Relaxed surfaces of Ta4C3 (R3m)

Miller indices refer to the conventional cell with roughly a = 3.1 Å, c = 30.7 Å. A slab's termination, or an adsorbate's site, needn't be the most stable one. Unless it was free, the lattice is the bulk crystal's, which may come from another functional.

A (1 1 -2 21) slab (30 C and 40 Ta atoms), relaxed in r2SCAN+rVV10 with the first 28 atoms held:
70
Lattice="5.3905 0 0 -0.8984 14.9192 0 0 0 25.2199" pbc="T T F"
Ta 1.797 11.511 10.64
C 2.695 9.522 10.793
Ta 3.594 7.523 10.934
C 4.492 5.488 11.036
Ta 0 3.419 11.103
C 4.492 1.355 11.176
Ta 2.695 14.344 11.39
Ta 4.492 10.375 11.703
C 0 8.386 11.856
Ta 0.898 6.387 11.997
C 1.797 4.352 12.1
C 1.797 0.219 12.239
Ta 2.695 2.283 12.167
Ta 0 13.208 12.453
Ta 1.797 9.238 12.767
C 2.695 7.25 12.919
Ta 3.594 5.251 13.061
Ta 0 1.147 13.23
C 4.492 3.216 13.163
C 3.594 14.002 13.302
Ta 2.695 12.072 13.517
Ta 4.492 8.102 13.83
C 0 6.114 13.983
Ta 0.898 4.115 14.124
C 1.797 2.079 14.226
Ta 2.695 0.011 14.293
C 0.898 12.866 14.366
Ta 0 10.936 14.58
C 0.21 12.995 7.566
Ta -0.876 14.751 7.749
C 1.838 8.912 7.839
C 1.657 4.938 7.912
Ta 1.004 10.99 7.887
Ta 2.579 6.939 8.118
Ta 0.868 3.054 8.263
C 2.708 11.756 8.609
Ta 1.888 13.764 8.608
C 4.437 7.679 8.802
C 4.456 3.681 8.928
Ta 3.533 9.739 8.896
Ta -0.046 5.721 9.089
Ta 3.651 1.733 9.279
Ta 4.476 12.619 9.483
C 0.006 10.655 9.709
Ta 0.809 8.626 9.806
Ta 2.727 4.564 10.002
C 1.771 6.64 9.994
C 1.806 2.512 10.076
Ta 0.922 0.551 10.27
Ta 1.821 6.932 14.884
C 2.724 4.949 15.056
Ta 3.697 2.993 15.237
C 4.485 0.922 15.324
C 3.581 11.769 15.415
Ta 4.52 13.82 15.416
Ta 2.638 9.861 15.735
Ta 4.516 5.829 15.963
Ta 0.959 1.812 16.095
C 0.056 3.85 16.226
Ta 1.771 12.67 16.353
C 0.865 14.717 16.408
Ta 0.072 8.728 16.604
C 0.867 10.729 16.638
Ta 1.875 4.542 16.955
Ta 3.483 0.52 17.11
C 2.625 2.623 17.181
Ta 4.403 11.491 17.332
Ta 2.755 7.648 17.41
C 3.447 13.513 17.496
C 3.76 9.451 17.586

A (2 0 -2 11) slab (27 C and 36 Ta atoms), relaxed in r2SCAN+rVV10 with the first 25 atoms held:
63
Lattice="3.1122 0 0 -1.5561 22.6579 0 0 0 26.1049" pbc="T T F"
Ta 0 17.595 11.088
C 0 4.849 11.276
C 1.556 19.215 11.301
Ta 1.556 14.935 11.379
Ta 0 20.791 11.536
C 1.556 22.319 11.793
Ta 1.556 1.176 12.058
Ta 0 6.854 12.301
C 1.556 8.474 12.514
C 1.556 16.765 12.489
Ta 1.556 4.194 12.591
Ta 0 10.05 12.748
C 1.556 11.578 13.006
Ta 0 13.092 13.271
Ta 1.556 18.771 13.513
C 1.556 6.024 13.701
C 0 20.391 13.727
Ta 0 16.111 13.804
Ta 1.556 21.967 13.961
C 1.556 0.837 14.219
Ta 0 2.351 14.483
Ta 1.556 8.029 14.726
C 0 9.649 14.939
C 0 17.941 14.914
Ta 0 5.37 15.017
Ta 0 4.768 7.638
C 1.556 6.258 7.587
C 1.556 14.736 7.706
Ta 0 7.725 8.058
C 1.556 9.345 8.058
Ta 0 10.704 8.524
Ta 0 13.869 8.693
C 1.556 3.695 8.766
Ta 1.556 16.485 8.764
C 0 18.074 8.771
Ta 1.556 19.527 9.228
C 0 21.187 9.245
Ta 1.556 22.552 9.713
Ta 1.556 5.733 9.909
Ta 0 3.016 10.059
C 0 7.352 10.095
C 0 15.578 10.054
Ta 1.556 8.941 10.387
C 0 10.463 10.614
Ta 1.556 11.96 10.851
Ta 1.556 11.239 15.127
C 0 12.753 15.435
Ta 1.556 14.297 15.696
Ta 0 20.031 16.04
C 0 7.218 16.149
Ta 1.556 17.263 16.195
C 1.556 21.619 16.2
Ta 1.556 0.515 16.298
Ta 1.556 3.523 16.748
C 0 2.048 16.787
Ta 0 9.338 17.051
Ta 1.556 6.578 17.345
C 1.556 10.768 17.429
C 1.556 19.152 17.444
Ta 0 12.395 17.494
C 1.556 13.89 18.001
Ta 0 15.346 17.995
Ta 0 18.207 18.423

A (2 0 -2 11) slab (27 C and 36 Ta atoms), relaxed in r2SCAN+rVV10 with the first 24 atoms held:
63
Lattice="3.1122 0 0 -1.5561 22.6579 0 0 0 26.5961" pbc="T T F"
Ta 0 22.15 11.191
Ta 0 5.348 11.348
C 1.556 6.876 11.606
Ta 0 8.39 11.87
Ta 1.556 14.068 12.113
C 1.556 1.322 12.301
C 0 15.688 12.326
Ta 0 11.409 12.404
Ta 1.556 17.265 12.561
C 0 18.793 12.818
Ta 1.556 20.307 13.083
Ta 1.556 3.327 13.326
C 0 4.947 13.539
C 0 13.239 13.513
Ta 0 0.668 13.616
Ta 1.556 6.523 13.773
C 0 8.051 14.031
Ta 1.556 9.566 14.295
Ta 0 15.244 14.538
C 0 2.498 14.726
Ta 1.556 12.584 14.829
C 1.556 16.864 14.751
Ta 0 18.44 14.986
C 1.556 19.968 15.244
C 0 21.927 7.583
Ta 1.556 1.075 8.583
C 0 2.644 8.571
Ta 1.556 21.159 8.646
C 0 11.183 8.739
Ta 1.556 4.103 9.02
C 0 5.754 9.056
Ta 1.556 7.126 9.516
Ta 1.556 10.319 9.726
Ta 0 12.939 9.792
C 1.556 14.528 9.804
C 0 0.185 9.894
Ta 0 15.987 10.253
C 1.556 17.618 10.297
Ta 0 19.061 10.623
Ta 0 2.173 10.921
C 1.556 3.781 11.08
C 1.556 12.04 11.08
Ta 0 21.517 15.502
Ta 0 4.499 15.744
Ta 1.556 1.801 16.032
C 1.556 6.117 15.984
C 1.556 14.442 15.955
Ta 0 7.689 16.144
C 1.556 9.205 16.441
Ta 0 10.771 16.677
Ta 1.556 16.578 16.862
C 1.556 3.671 17.163
Ta 0 13.844 17.246
C 0 18.024 17.255
Ta 1.556 19.654 17.319
C 0 21.168 17.814
Ta 1.556 22.646 17.793
Ta 1.556 5.795 18.084
Ta 0 3.029 18.356
C 0 7.234 18.452
Ta 1.556 8.858 18.491
Ta 1.556 11.83 18.863
C 0 10.378 18.957

A (01-12) slab (12 C and 16 Ta atoms), relaxed in r2SCAN+rVV10 with the first 11 atoms held:
28
Lattice="3.1122 0 0 0 10.3517 0 0 0 26.1815" pbc="T T F"
Ta 0 6.32 11.218
Ta 1.556 3.524 11.637
C 0 2.032 12.286
C 1.556 7.408 12.322
C 0 4.712 12.759
Ta 1.556 0.731 12.969
Ta 0 8.48 13.423
Ta 1.556 5.853 13.872
Ta 0 3.056 14.291
C 1.556 1.564 14.941
C 0 6.94 14.976
C 0 5.498 7.672
Ta 1.556 6.525 8.566
Ta 0 4.017 9.081
C 1.556 2.431 9.444
C 0 7.935 9.588
C 1.556 5.147 10.137
Ta 0 1.277 10.309
Ta 1.556 8.889 10.659
C 1.556 4.258 15.403
Ta 0 0.24 15.641
Ta 1.556 8.056 16.005
Ta 0 5.426 16.516
Ta 1.556 2.571 16.837
C 0 1.302 17.706
C 1.556 6.471 17.685
Ta 1.556 10.255 18.145
Ta 0 7.746 18.427
